Relaxed crystal structures

PdTe2 (P-3m1), relaxed in PBEsol:
{"group": "P-3m1", "cell": {"a": 4.04, "c": 5.069}, "sites": [["Pd", "1a", 0, 0, 0], ["Te", "2d", "1/3", "2/3", 0.267]]}

PdTe2 (Pa-3), relaxed in r2SCAN:
{"group": "Pa-3", "cell": {"a": 6.667}, "sites": [["Pd", "4a", 0, 0, 0], ["Te", "8c", 0.373, 0.373, 0.373]]}

PdTe2 (R-3m), relaxed in r2SCAN:
{"group": "R-3m", "cell": {"a": 3.994, "c": 17.942}, "sites": [["Pd", "3a", 0, 0, 0], ["Te", "6c", 0, 0, 0.2555]]}

PdTe2 (P63mc), relaxed in r2SCAN:
{"group": "P6_3mc", "cell": {"a": 4.031, "c": 11.264}, "sites": [["Pd", "2b", "1/3", "2/3", 0], ["Te", "2a", 0, 0, 0.1224], ["Te", "2b", "1/3", "2/3", 0.3778]]}

PdTe2 (R-3m), relaxed in r2SCAN:
{"group": "R-3m", "cell": {"a": 4.03, "c": 33.528}, "sites": [["Pd", "3a", 0, 0, 0], ["Pd", "3b", 0, 0, 0.5], ["Te", "6c", 0, 0, 0.2919], ["Te", "6c", 0, 0, 0.1257]]}

PdTe2 (Fd-3m), relaxed in r2SCAN:
{"group": "Fd-3m", "origin": 2, "cell": {"a": 11.114}, "sites": [["Pd", "16d", 0.5, 0.5, 0.5], ["Te", "32e", 0.2582, 0.2582, 0.2582]]}
